Relaxed point defects in RuBiS (P21/c)

Each is one defect in a periodic cell, named by the atoms that it adds and removes. Nearby atoms may have rearranged, and its site needn't be the most stable one. Unless it was free, the lattice is the bulk crystal's, which may come from another functional.

Bi in place of one Ru atom (Bi17Ru15S16, charge +1), loosely relaxed in r2SCAN:
48
Lattice="3.9741 -6.267 5.925 3.9741 6.267 5.925 -8.802 -6.267 5.8585" pbc="T T T"
Bi 0.698 -0.891 3.852
S -2.553 -2.304 3.982
Ru -0.44 -3.279 4.122
Ru 3.196 -0.15 4.795
S -1.072 0.86 4.89
Bi -4.348 -3.973 5.129
Bi 2.063 -3.963 5.168
Bi 2.049 2.279 5.164
Bi -0.501 -2.306 6.674
S -3.724 -7.143 6.918
Bi -7.988 -6.088 6.938
Ru -1.636 -6.12 7.049
S 2.617 -0.828 6.958
Ru -1.625 0.119 7.036
Ru 4.727 0.157 7.081
Ru -4.353 -2.993 7.713
Ru 1.972 -2.949 7.738
Ru 1.943 3.212 7.742
S -2.266 -3.989 7.813
S 4.112 -3.665 7.931
S 4.059 2.246 7.877
Bi -5.329 -5.41 8.149
Bi 0.829 -5.398 8.115
Bi 0.823 0.822 8.121
Bi -1.667 -7.086 9.608
Bi -1.66 -0.889 9.591
Bi 4.654 -0.787 9.641
Ru -2.812 -9.482 9.936
S -4.938 -8.557 9.854
S -4.952 -2.306 9.873
S 1.424 -2.263 9.92
Ru -2.819 -3.292 9.999
Ru 3.546 -3.206 10.059
Ru 0.807 -6.405 10.66
Ru 7.135 -0.15 10.713
Ru 0.771 -0.139 10.699
S -3.482 -5.428 10.773
S 2.885 0.86 10.83
Bi -0.328 -3.975 11.036
Bi -2.839 -8.501 12.527
Bi -2.845 -2.502 12.574
Bi 3.456 -2.295 12.617
S 6.205 -0.973 12.716
S 0.259 -7.12 12.835
Ru -0.387 -3.023 13.605
S 1.722 -3.981 13.708
Bi -1.552 -5.458 13.968
S 0.479 -5.4 16.212

Bi in place of one Ru atom (Bi17Ru15S16, charge +3, atomic moments summing to 1.8 μB), loosely relaxed in r2SCAN:
48
Lattice="3.9741 -6.267 5.925 3.9741 6.267 5.925 -8.802 -6.267 5.8585" pbc="T T T"
Bi 0.708 -0.902 3.918
S -2.56 -2.296 3.982
Ru -0.452 -3.281 4.094
Ru 3.182 -0.149 4.785
S -1.079 0.859 4.886
Bi -4.342 -3.969 5.118
Bi 2.057 -3.965 5.172
Bi 2.053 2.296 5.155
Bi -0.518 -2.307 6.676
S -3.722 -7.147 6.898
Bi -7.98 -6.089 6.972
S 2.617 -0.826 6.953
Ru -1.63 0.127 7.039
Ru -1.641 -6.121 7.051
Ru 4.735 0.144 7.07
Ru -4.357 -2.985 7.701
Ru 1.965 -2.937 7.741
Ru 1.988 3.243 7.747
S -2.272 -3.994 7.813
S 4.092 -3.659 7.918
S 4.081 2.23 7.865
Bi 0.817 -5.387 8.123
Bi 0.822 0.832 8.104
Bi -5.291 -5.405 8.16
Bi -1.671 -7.095 9.61
Bi -1.656 -0.889 9.594
Bi 4.655 -0.803 9.635
Ru -2.831 -9.511 9.945
S -4.945 -8.564 9.86
S -4.94 -2.303 9.873
S 1.419 -2.262 9.92
Ru -2.815 -3.29 9.989
Ru 3.541 -3.217 10.058
Ru 0.805 -6.411 10.659
Ru 0.783 -0.128 10.683
Ru 7.141 -0.147 10.715
S -3.478 -5.432 10.767
S 2.897 0.856 10.833
Bi -0.324 -3.979 11.04
Bi -2.842 -8.511 12.529
Bi -2.843 -2.504 12.565
Bi 3.445 -2.3 12.613
S 6.19 -0.968 12.71
S 0.256 -7.118 12.831
Ru -0.387 -3.016 13.614
S 1.718 -3.986 13.717
Bi -1.544 -5.447 13.961
S 0.466 -5.399 16.248

Bi in place of one Ru atom (Bi17Ru15S16, charge -1), loosely relaxed in r2SCAN:
48
Lattice="3.9741 -6.267 5.925 3.9741 6.267 5.925 -8.802 -6.267 5.8585" pbc="T T T"
Bi 0.67 0.116 1.081
Bi 0.728 -0.894 3.884
S -2.541 -2.318 4.01
Ru -0.424 -3.295 4.162
Ru 3.208 -0.124 4.812
S -1.066 0.845 4.913
Bi -4.354 -3.968 5.144
Bi 2.081 -3.963 5.163
Bi 2.044 2.301 5.183
Bi -0.494 -2.303 6.689
S -3.739 -7.118 6.949
S 2.615 -0.826 6.973
Ru -1.649 -6.103 7.072
Ru -1.635 0.111 7.066
Ru 4.71 0.149 7.075
Ru -4.371 -3.009 7.714
Ru 1.965 -2.963 7.749
S -2.277 -3.986 7.824
Ru 1.939 3.181 7.791
S 4.049 2.238 7.902
S 4.116 -3.682 7.958
Bi -5.43 -5.413 8.141
Bi 0.841 -5.406 8.127
Bi 0.817 0.818 8.146
Bi -1.665 -7.08 9.613
Bi -1.674 -0.871 9.627
Bi 4.648 -0.794 9.644
S -4.928 -8.541 9.857
S -4.961 -2.281 9.85
S 1.419 -2.258 9.935
Ru -2.799 -9.47 9.963
Ru -2.825 -3.285 10.002
Ru 3.53 -3.202 10.081
Ru 0.812 -6.411 10.674
Ru 0.754 -0.137 10.721
S -3.488 -5.417 10.766
S 2.875 0.847 10.837
Bi -0.335 -3.981 11.044
Bi -2.849 -8.498 12.543
Bi -2.857 -2.496 12.583
Bi 3.471 -2.291 12.646
S 6.063 -0.984 12.63
S 0.249 -7.128 12.836
Ru -0.393 -3.009 13.6
S 1.698 -3.992 13.726
Bi -1.565 -5.447 13.924
Ru -1.684 -6.378 16.39
S 0.523 -5.385 16.357

Bi in place of one Ru atom (Bi17Ru15S16, charge +2, atomic moments summing to 0.9 μB), loosely relaxed in r2SCAN:
48
Lattice="3.9741 -6.267 5.925 3.9741 6.267 5.925 -8.802 -6.267 5.8585" pbc="T T T"
Bi 0.717 -0.9 3.89
S -2.565 -2.301 3.973
Ru -0.453 -3.273 4.095
Ru 3.193 -0.145 4.801
S -1.071 0.859 4.884
Bi -4.345 -3.969 5.131
Bi 2.061 -3.96 5.168
Bi 2.046 2.286 5.16
Bi -0.51 -2.308 6.674
S -3.723 -7.138 6.918
Bi -7.973 -6.081 6.937
S 2.619 -0.833 6.957
Ru -1.624 0.123 7.031
Ru -1.638 -6.118 7.054
Ru 4.734 0.148 7.082
Ru -4.347 -2.982 7.713
Ru 1.969 -2.951 7.741
Ru 1.957 3.211 7.746
S -2.265 -3.99 7.818
S 4.106 -3.668 7.938
S 4.061 2.239 7.86
Bi 0.827 -5.399 8.118
Bi 0.823 0.821 8.114
Bi -5.324 -5.398 8.155
Bi -1.669 -7.092 9.614
Bi -1.657 -0.89 9.59
Bi 4.653 -0.797 9.64
Ru -2.826 -9.509 9.945
S -4.941 -8.556 9.856
S -4.946 -2.308 9.879
S 1.419 -2.258 9.92
Ru -2.813 -3.289 9.998
Ru 3.536 -3.21 10.064
Ru 0.806 -6.411 10.655
Ru 7.128 -0.151 10.713
Ru 0.778 -0.128 10.697
S -3.479 -5.429 10.774
S 2.894 0.863 10.837
Bi -0.322 -3.977 11.039
Bi -2.84 -8.511 12.532
Bi -2.844 -2.503 12.579
Bi 3.457 -2.294 12.623
S 6.197 -0.971 12.712
S 0.263 -7.119 12.829
Ru -0.38 -3.009 13.607
S 1.723 -3.982 13.71
Bi -1.542 -5.442 13.953
S 0.445 -5.41 16.188

Bi in place of one S atom (Bi17Ru16S15, charge -1), loosely relaxed in r2SCAN:
48
Lattice="3.9741 -6.267 5.925 3.9741 6.267 5.925 -8.802 -6.267 5.8585" pbc="T T T"
Bi 0.878 -0.976 3.66
S -2.541 -2.31 3.987
Ru -0.402 -3.299 4.118
Bi -0.962 0.849 4.855
Bi -4.309 -3.987 5.146
Bi 2.113 2.335 5.145
Bi 2.085 -3.965 5.173
Bi -0.495 -2.322 6.699
S -3.725 -7.133 6.917
S 2.66 -0.839 6.938
S 2.674 -7.101 6.965
Ru -7.97 -6.132 7.004
Ru -1.616 -6.141 7.057
Ru -1.664 0.061 7.217
Ru -4.402 -3.013 7.716
Ru 2.007 -2.991 7.717
Ru 1.998 3.257 7.74
S 4.15 -3.948 7.844
S -2.275 -3.999 7.85
S 4.117 2.274 7.859
Bi -5.512 -5.434 8.083
Bi 0.861 -5.431 8.13
Bi 0.856 0.829 8.111
Bi -1.724 -7.119 9.598
Bi 4.752 -0.749 9.644
Bi -1.662 -0.867 9.694
S -4.905 -8.559 9.873
S -4.912 -2.262 9.876
S 1.477 -2.276 9.891
Ru -2.805 -9.536 10
Ru -2.813 -3.281 10.018
Ru 3.655 -3.095 9.963
Ru -5.548 -6.415 10.631
Ru 0.645 -6.481 10.69
Ru 0.805 -0.15 10.691
S -3.456 -5.415 10.774
S -3.442 0.859 10.795
S 2.907 0.861 10.824
Bi -0.348 -4.003 11.072
Bi -2.88 -8.555 12.558
Bi -2.872 -2.31 12.568
Bi 3.526 -2.28 12.588
S 0.204 -7.142 12.874
Ru -4.016 -6.109 12.939
Ru -0.399 -3.015 13.622
S 1.715 -4.017 13.782
Bi -1.535 -5.435 14.002
Ru -1.591 -6.375 16.576

Ru in place of one Bi atom (Bi15Ru17S16, charge +1, atomic moments summing to 1.9 μB), loosely relaxed in r2SCAN:
48
Lattice="3.9741 -6.267 5.925 3.9741 6.267 5.925 -8.802 -6.267 5.8585" pbc="T T T"
Bi 0.692 -0.819 3.725
S -2.551 -2.258 3.991
Ru -0.441 -3.256 4.125
Ru 3.186 -0.138 4.778
S -1.071 0.87 4.893
Bi 2.033 -3.964 5.167
Bi -4.367 -3.943 5.156
Bi 2.057 2.301 5.189
Bi -0.503 -2.302 6.69
S -3.753 -7.112 6.942
S 2.656 -0.873 6.932
S 2.633 -7.093 6.966
Ru -8.008 -6.107 7.008
Ru -1.638 -6.133 7.052
Ru -1.626 0.145 7.071
Ru 2.014 -2.989 7.726
Ru -4.509 -2.948 7.683
S -2.349 -3.967 7.817
S 4.207 -3.833 7.798
Ru 1.98 3.274 7.756
S 4.09 2.3 7.895
Bi -5.566 -5.417 8.077
Bi 0.844 -5.413 8.116
Bi 0.855 0.85 8.135
Bi 4.733 -0.883 9.631
Bi -1.704 -0.831 9.626
Bi -1.696 -7.09 9.658
S -4.984 -8.545 9.881
S -4.976 -2.262 9.884
S 1.443 -2.278 9.908
Ru -2.866 -3.253 9.988
Ru 3.562 -3.249 10.035
Ru -2.873 -9.495 10.106
Ru 0.782 -6.377 10.694
S -3.499 -5.433 10.73
Ru 0.77 -0.13 10.688
Ru 7.163 -0.117 10.721
S 2.892 0.84 10.805
S -3.508 0.856 10.77
Bi -0.368 -3.948 11.066
Ru -3 -8.757 12.623
Bi -2.929 -2.312 12.588
Bi 3.482 -2.283 12.609
S 0.235 -7.089 12.841
Ru -3.892 -6.479 12.82
Ru -0.436 -2.995 13.657
S 1.686 -3.966 13.816
Bi -1.555 -5.482 13.98

Ru in place of one Bi atom (Bi15Ru17S16, charge +3), loosely relaxed in r2SCAN:
48
Lattice="3.9741 -6.267 5.925 3.9741 6.267 5.925 -8.802 -6.267 5.8585" pbc="T T T"
Bi 0.682 -0.802 3.726
S -2.542 -2.242 3.988
Ru -0.444 -3.247 4.129
Ru 3.194 -0.142 4.8
S -1.077 0.883 4.904
Bi -4.364 -3.939 5.129
Bi 2.035 -3.957 5.17
Bi 2.047 2.308 5.193
Bi -0.505 -2.298 6.698
S -3.751 -7.112 6.94
S 2.668 -0.882 6.933
S 2.628 -7.086 6.962
Ru -8.017 -6.1 7
Ru -1.645 -6.118 7.051
Ru -1.64 0.154 7.082
Ru 2.031 -2.99 7.733
Ru -4.556 -2.915 7.677
S -2.37 -3.968 7.821
S 4.2 -3.847 7.814
Ru 1.99 3.293 7.759
S 4.093 2.327 7.918
Bi -5.573 -5.425 8.071
Bi 0.836 -5.405 8.11
Bi 0.865 0.854 8.142
Bi 4.731 -0.876 9.631
Bi -1.714 -0.832 9.634
Bi -1.689 -7.101 9.653
S -4.983 -8.545 9.875
S 1.438 -2.26 9.908
S -4.971 -2.239 9.891
Ru -2.89 -3.273 9.991
Ru 3.55 -3.243 10.029
Ru -2.875 -9.5 10.097
Ru 0.783 -6.376 10.7
S -3.512 -5.434 10.723
Ru 0.78 -0.13 10.694
Ru 7.169 -0.117 10.711
S -3.511 0.865 10.766
S 2.887 0.861 10.814
Bi -0.373 -3.937 11.065
Ru -2.953 -8.805 12.649
Bi -2.933 -2.303 12.598
Bi 3.479 -2.283 12.612
Ru -3.811 -6.659 12.738
S 0.241 -7.102 12.824
Ru -0.43 -2.985 13.66
S 1.687 -3.968 13.822
Bi -1.558 -5.484 13.977

Ru in place of one Bi atom (Bi15Ru17S16, charge -1), loosely relaxed in r2SCAN:
48
Lattice="3.9741 -6.267 5.925 3.9741 6.267 5.925 -8.802 -6.267 5.8585" pbc="T T T"
Bi 0.702 -0.832 3.716
S -2.549 -2.277 3.982
Ru -0.43 -3.271 4.114
Ru 3.174 -0.123 4.775
S -1.071 0.866 4.878
Bi 2.045 -3.969 5.173
Bi -4.373 -3.944 5.169
Bi 2.052 2.303 5.176
Bi -0.493 -2.31 6.678
S 2.646 -0.851 6.948
S -3.754 -7.114 6.952
S 2.64 -7.101 6.96
Ru -8.005 -6.117 7.008
Ru -1.632 -6.144 7.074
Ru -1.623 0.133 7.06
Ru -4.475 -2.978 7.691
Ru 2.015 -2.987 7.715
Ru 1.984 3.266 7.745
S -2.333 -3.969 7.817
S 4.265 -3.796 7.761
S 4.096 2.245 7.858
Bi -5.571 -5.406 8.081
Bi 0.852 -5.417 8.115
Bi 0.849 0.843 8.131
Bi 4.728 -0.874 9.607
Bi -1.699 -0.836 9.622
Bi -1.707 -7.104 9.69
S -4.972 -8.547 9.901
S -4.98 -2.274 9.865
S 1.443 -2.285 9.905
Ru -2.854 -3.252 9.996
Ru 3.565 -3.253 10.031
Ru -2.873 -9.519 10.109
Ru 0.78 -6.378 10.687
Ru 0.761 -0.115 10.698
Ru 7.164 -0.123 10.716
S -3.5 -5.418 10.77
S -3.505 0.84 10.769
S 2.897 0.832 10.82
Bi -0.359 -3.95 11.064
Ru -3.017 -8.773 12.589
Bi -2.924 -2.316 12.588
Bi 3.48 -2.296 12.606
S 0.216 -7.101 12.84
Ru -4.012 -6.239 12.909
Ru -0.432 -3.003 13.655
S 1.692 -3.977 13.818
Bi -1.572 -5.473 13.981

Ru in place of one Bi atom (Bi15Ru17S16, charge +2, atomic moments summing to 1 μB), loosely relaxed in r2SCAN:
48
Lattice="3.9741 -6.267 5.925 3.9741 6.267 5.925 -8.802 -6.267 5.8585" pbc="T T T"
Bi 0.688 -0.806 3.729
S -2.547 -2.246 3.99
Ru -0.443 -3.245 4.129
Ru 3.195 -0.135 4.788
S -1.082 0.877 4.898
Bi -4.365 -3.937 5.15
Bi 2.032 -3.961 5.176
Bi 2.055 2.306 5.191
Bi -0.501 -2.298 6.696
S -3.748 -7.111 6.937
S 2.659 -0.871 6.933
S 2.633 -7.084 6.965
Ru -8.008 -6.105 7.005
Ru -1.633 -6.128 7.044
Ru -1.641 0.151 7.08
Ru 2.022 -2.983 7.735
Ru -4.5 -2.94 7.675
S -2.353 -3.974 7.822
S 4.197 -3.842 7.811
Ru 1.988 3.291 7.76
S 4.095 2.319 7.909
Bi -5.564 -5.418 8.071
Bi 0.841 -5.403 8.111
Bi 0.86 0.859 8.142
Bi 4.73 -0.882 9.626
Bi -1.709 -0.829 9.633
Bi -1.694 -7.1 9.652
S -4.99 -8.542 9.873
S -4.976 -2.259 9.889
S 1.442 -2.266 9.914
Ru -2.876 -3.261 9.988
Ru 3.554 -3.247 10.036
Ru -2.887 -9.501 10.112
Ru 0.777 -6.376 10.698
S -3.5 -5.442 10.71
Ru 0.771 -0.125 10.689
Ru 7.16 -0.118 10.718
S -3.513 0.856 10.772
S 2.887 0.855 10.802
Bi -0.372 -3.938 11.064
Ru -3.002 -8.795 12.614
Bi -2.93 -2.307 12.593
Bi 3.483 -2.288 12.613
S 0.238 -7.11 12.826
Ru -3.846 -6.587 12.775
Ru -0.43 -2.99 13.661
S 1.687 -3.969 13.825
Bi -1.555 -5.48 13.983

Ru in place of one S atom (Bi16Ru17S15, charge +2), loosely relaxed in r2SCAN:
48
Lattice="3.9741 -6.267 5.925 3.9741 6.267 5.925 -8.802 -6.267 5.8585" pbc="T T T"
Bi 0.787 -0.897 3.722
S -2.521 -2.28 3.983
Ru -0.405 -3.32 4.118
Ru -0.85 0.818 4.824
Bi -4.314 -3.971 5.13
Bi 2.083 -3.976 5.167
Bi 2.026 2.259 5.167
Bi -0.486 -2.312 6.678
S -3.728 -7.102 6.928
S 2.677 -0.848 6.932
S 2.673 -7.124 6.957
Ru -8 -6.123 7.018
Ru -1.648 0.156 7.033
Ru -1.611 -6.131 7.055
Ru -4.382 -2.999 7.699
Ru 2.02 -2.977 7.729
Ru 1.996 3.269 7.74
S -2.275 -4.001 7.843
S 4.126 -3.957 7.82
S 4.119 2.287 7.861
Bi -5.52 -5.42 8.074
Bi 0.895 -5.421 8.119
Bi 0.873 0.839 8.098
Bi -1.663 -7.11 9.629
Bi -1.688 -0.838 9.636
Bi 4.73 -0.818 9.663
S -4.915 -8.548 9.87
S -4.927 -2.271 9.857
S 1.412 -2.237 9.888
Ru -2.825 -9.538 9.991
Ru -2.847 -3.28 10.005
Ru 3.472 -3.317 9.997
Ru -5.531 -6.419 10.644
Ru 0.86 -6.375 10.72
Ru 0.798 -0.13 10.68
S -3.447 -5.409 10.787
S 2.915 0.839 10.811
S -3.471 0.859 10.791
Bi -0.334 -3.944 11.069
Bi -2.87 -8.549 12.565
Bi -2.883 -2.294 12.563
Bi 3.492 -2.3 12.627
S 0.207 -7.107 12.872
Ru -4.027 -6.128 12.944
Ru -0.408 -2.981 13.622
S 1.678 -3.99 13.765
Bi -1.559 -5.411 14.01
Ru -1.603 -6.41 16.578

Ru in place of one S atom (Bi16Ru17S15, charge -2), loosely relaxed in r2SCAN:
48
Lattice="3.9741 -6.267 5.925 3.9741 6.267 5.925 -8.802 -6.267 5.8585" pbc="T T T"
Bi 0.71 -0.805 3.739
S -2.558 -2.297 3.974
Ru -0.432 -3.302 4.104
Ru -1.014 0.882 4.689
Bi -4.335 -3.974 5.117
Bi 2.049 -3.969 5.144
Bi 1.985 2.227 5.163
Bi -0.514 -2.286 6.649
S -3.734 -7.104 6.896
S 2.673 -7.129 6.935
S 2.662 -0.83 6.93
Ru -7.994 -6.135 6.97
Ru -1.632 -6.133 7.042
Ru -1.688 0.138 7.048
Ru -4.416 -3.025 7.695
Ru 1.986 -2.986 7.697
Ru 1.982 3.258 7.728
S -2.284 -3.997 7.837
S 4.104 -3.953 7.81
S 4.105 2.29 7.847
Bi 0.813 0.83 8.049
Bi -5.545 -5.444 8.059
Bi 0.956 -5.446 8.199
Bi -1.702 -7.115 9.59
Bi -1.703 -0.847 9.602
Bi 4.722 -0.801 9.632
S -4.94 -8.545 9.848
S 1.403 -2.239 9.845
S -4.972 -2.3 9.861
Ru -2.839 -9.536 9.975
Ru -2.86 -3.268 9.996
Ru 3.523 -3.246 9.99
Ru -5.545 -6.418 10.617
Ru 0.702 -6.448 10.736
Ru 0.771 -0.129 10.651
S -3.473 -5.409 10.75
S 2.901 0.85 10.795
S -3.479 0.857 10.751
Bi -0.343 -3.963 11.056
Bi -2.897 -8.553 12.548
Bi -2.902 -2.287 12.551
Bi 3.484 -2.293 12.598
S 0.179 -7.119 12.878
Ru -4.031 -6.112 12.925
Ru -0.421 -2.986 13.601
S 1.687 -3.975 13.739
Bi -1.57 -5.412 13.998
Ru -1.621 -6.392 16.552

Ru in place of one S atom (Bi16Ru17S15, charge +1, atomic moments summing to 0.9 μB), loosely relaxed in r2SCAN:
48
Lattice="3.9741 -6.267 5.925 3.9741 6.267 5.925 -8.802 -6.267 5.8585" pbc="T T T"
S -1.299 -0.858 1.028
Bi 0.79 -0.867 3.743
S -2.539 -2.301 3.988
Ru -0.409 -3.312 4.118
Ru -0.984 0.813 4.706
Bi -4.316 -3.978 5.141
Bi 2.079 -3.973 5.168
Bi 2.044 2.252 5.173
Bi -0.482 -2.306 6.667
S -3.721 -7.104 6.918
Ru -7.991 -6.127 7.02
S 2.684 -0.838 6.956
Ru -1.636 0.168 7
Ru -1.604 -6.13 7.059
Ru -4.381 -3.01 7.709
Ru 2.008 -2.971 7.721
Ru 1.998 3.265 7.74
S -2.266 -3.999 7.848
S 4.128 -3.946 7.83
S 4.125 2.291 7.864
Bi -5.516 -5.429 8.079
Bi 0.927 -5.421 8.148
Bi 0.866 0.836 8.096
Bi -1.693 -7.113 9.613
Bi -1.685 -0.839 9.615
Bi 4.741 -0.811 9.66
S -4.913 -8.548 9.875
S -4.936 -2.283 9.875
S 1.434 -2.244 9.881
Ru -2.818 -9.544 9.988
Ru -2.836 -3.273 10.009
Ru 3.532 -3.293 10.03
Ru -5.529 -6.417 10.652
Ru 0.759 -6.431 10.734
Ru 0.808 -0.128 10.672
S -3.448 -5.409 10.786
S 2.926 0.843 10.812
S -3.46 0.854 10.789
Bi -0.331 -3.949 11.069
Bi -2.868 -8.549 12.564
Bi -2.882 -2.288 12.563
Bi 3.506 -2.294 12.621
S 0.202 -7.119 12.888
Ru -4.017 -6.118 12.951
Ru -0.407 -2.98 13.622
S 1.687 -3.986 13.755
Bi -1.551 -5.412 14.022
Ru -1.596 -6.396 16.584

Ru in place of one S atom (Bi16Ru17S15, charge -1, atomic moments summing to 1 μB), loosely relaxed in r2SCAN:
48
Lattice="3.9741 -6.267 5.925 3.9741 6.267 5.925 -8.802 -6.267 5.8585" pbc="T T T"
Bi 0.724 -0.807 3.748
S -2.553 -2.302 3.976
Ru -0.423 -3.302 4.095
Bi -4.336 -3.977 5.12
Bi 2.05 -3.974 5.146
Bi 2.003 2.232 5.161
Bi -0.509 -2.289 6.641
S -3.742 -7.103 6.897
S 2.665 -7.128 6.933
S 2.66 -0.837 6.934
Ru -7.997 -6.139 6.98
Ru -1.638 -6.122 7.042
Ru -1.678 0.144 7.042
Ru -4.419 -3.02 7.694
Ru 1.981 -2.99 7.698
Ru 1.969 3.258 7.72
S -2.288 -3.987 7.833
S 4.101 -3.958 7.811
S 4.101 2.292 7.841
Bi -5.545 -5.438 8.067
Bi 0.817 0.828 8.055
Bi 0.919 -5.446 8.162
Bi -1.709 -7.117 9.592
Bi -1.701 -0.85 9.601
Bi 4.727 -0.789 9.636
S 1.406 -2.243 9.849
S -4.941 -8.554 9.851
S -4.964 -2.298 9.863
Ru -2.836 -9.538 9.98
Ru -2.849 -3.272 9.998
Ru 3.539 -3.237 9.999
Ru -5.548 -6.426 10.627
Ru 2.944 -5.382 10.613
Ru 0.712 -6.45 10.728
Ru 0.782 -0.129 10.651
S -3.47 -5.414 10.755
S -3.474 0.853 10.756
S 2.904 0.854 10.796
Bi -0.344 -3.965 11.055
Bi -2.902 -2.288 12.55
Bi -2.899 -8.553 12.55
Bi 3.477 -2.291 12.596
S 0.177 -7.117 12.875
Ru -4.036 -6.112 12.928
Ru -0.427 -2.986 13.596
S 1.686 -3.971 13.738
Bi -1.573 -5.413 13.999
Ru -1.616 -6.392 16.556

S in place of one Ru atom (Bi16Ru15S17, charge +2), relaxed in r2SCAN:
48
Lattice="3.9741 -6.267 5.925 3.9741 6.267 5.925 -8.802 -6.267 5.8585" pbc="T T T"
S -2.557 -2.283 3.945
Bi 0.756 -0.884 3.933
Ru -0.43 -3.252 4.09
Ru 3.207 -0.125 4.809
Bi -4.37 -3.959 5.103
Bi 2.036 2.319 5.143
Bi 2.055 -3.974 5.169
Bi -0.513 -2.307 6.694
S 2.441 -7.175 6.775
S -3.741 -7.142 6.883
Ru -1.655 -6.109 7.048
S 2.619 -0.823 6.975
Ru -1.634 0.126 7.01
Ru 4.734 0.17 7.072
S -7.579 -6.405 7.339
Ru -4.409 -2.982 7.671
Ru 1.975 -2.959 7.728
Ru 1.965 3.283 7.696
S -2.291 -3.973 7.81
S 4.083 -3.827 7.912
S 4.056 2.262 7.867
Bi 0.861 -5.431 8.069
Bi 0.813 0.859 8.095
Bi -5.293 -5.442 8.208
Bi -1.675 -7.105 9.595
Bi -1.737 -0.8 9.6
Bi 4.639 -0.801 9.621
S -4.976 -2.279 9.831
Ru -2.851 -9.529 9.941
S -4.943 -8.56 9.87
S 1.412 -2.237 9.889
Ru -2.85 -3.241 9.969
Ru 3.52 -3.21 10.032
Ru 0.801 -6.403 10.634
Ru 7.111 -0.139 10.648
Ru 0.751 -0.108 10.678
S -3.458 -5.416 10.775
S 2.878 -5.385 10.767
S 2.873 0.88 10.808
Bi -0.329 -3.958 10.996
Bi -2.931 -8.571 12.553
Bi -2.85 -2.527 12.565
Bi 3.453 -2.279 12.59
S 0.235 -7.12 12.795
Ru -0.414 -2.999 13.599
S 1.694 -3.982 13.711
Bi -1.558 -5.453 13.949
S 0.388 -5.392 16.449

S in place of one Bi atom (Bi31Ru32S33, charge +1), relaxed in r2SCAN:
96
Lattice="4.8278 0 -11.7835 -12.7761 0 -0.0665 -6.388 12.5341 -0.0332" pbc="T T T"
S -5.987 4.016 -11.154
Bi -12.411 10.231 -11.084
Bi -6.035 10.214 -11.064
Bi 0.351 3.954 -11.04
S -9.27 5.383 -10.842
S -2.891 5.435 -10.812
Ru -7.076 6.228 -10.751
S -9.312 11.68 -10.83
S -2.917 11.684 -10.796
Ru -0.815 0.132 -10.662
Ru -7.197 0.184 -10.685
Ru -0.772 6.391 -10.666
Ru -9.921 3.24 -10.055
Ru -3.644 3.303 -10.084
Ru -9.924 9.494 -10.059
Ru -3.552 9.521 -10.016
S -7.877 2.24 -9.891
S -1.516 2.306 -9.918
S -7.806 8.467 -9.948
S -1.436 8.549 -9.89
Bi -11.067 7.079 -9.677
Bi -4.683 7.067 -9.662
Bi 1.659 0.824 -9.609
Bi -4.719 0.853 -9.649
Bi -13.621 11.708 -8.151
Bi -7.191 5.393 -8.147
Bi -0.844 5.441 -8.091
Bi -7.235 11.695 -8.129
S -10.48 3.979 -7.872
S -10.474 10.235 -7.886
Ru -8.364 2.994 -7.763
Ru -2.028 3.025 -7.75
S -4.119 3.998 -7.842
Ru -8.366 9.247 -7.771
S -4.104 10.255 -7.841
Ru -1.991 9.285 -7.723
Ru -11.138 6.128 -7.104
Ru -4.752 6.14 -7.069
Ru -11.14 12.401 -7.12
Ru -4.762 12.417 -7.061
S -9.034 0.849 -6.952
S -2.644 0.849 -6.961
S -9.008 7.086 -6.993
S -2.637 7.124 -6.944
Bi -5.897 2.297 -6.703
Bi 0.475 2.315 -6.66
Bi -12.285 8.569 -6.742
Bi -5.898 8.567 -6.704
Bi -8.436 3.964 -5.157
Bi -14.828 10.239 -5.203
Bi -8.438 10.222 -5.188
Bi -2.049 3.965 -5.144
S -11.696 5.422 -4.918
S -5.312 5.418 -4.898
S -11.701 11.681 -4.944
S -5.319 11.688 -4.892
Ru -9.594 0.139 -4.78
Ru -3.195 0.125 -4.784
Ru -9.58 6.387 -4.81
Ru -3.194 6.398 -4.774
Ru -12.35 9.524 -4.159
Ru -12.349 3.264 -4.112
Ru -5.959 3.252 -4.126
Ru -5.963 9.526 -4.123
S -10.251 2.304 -3.951
S -3.849 2.279 -4.005
S -10.238 8.547 -4.04
S -3.852 8.556 -3.996
Bi -7.109 0.829 -3.752
Bi -13.499 7.102 -3.79
Bi -7.109 7.099 -3.759
Bi -0.726 0.831 -3.716
Bi -3.258 5.44 -2.202
Bi -9.633 5.454 -2.212
Bi -16.034 11.71 -2.25
Bi -9.649 11.703 -2.238
S -12.93 3.998 -1.975
S -6.512 3.987 -1.957
S -12.906 10.254 -1.988
S -6.518 10.26 -1.952
Ru -10.795 9.273 -1.861
Ru -4.402 3.011 -1.833
Ru -4.407 9.289 -1.821
Ru -10.8 3.078 -1.733
Ru -13.556 6.126 -1.22
Ru -7.159 6.15 -1.185
Ru -13.566 12.413 -1.213
Ru -7.176 12.413 -1.177
S -5.059 0.849 -1.052
S -11.451 0.863 -1.066
S -11.434 7.101 -1.106
S -5.045 7.125 -1.054
Bi -14.703 8.566 -0.853
Bi -8.327 2.316 -0.821
Bi -1.933 2.304 -0.781
Bi -8.314 8.576 -0.814
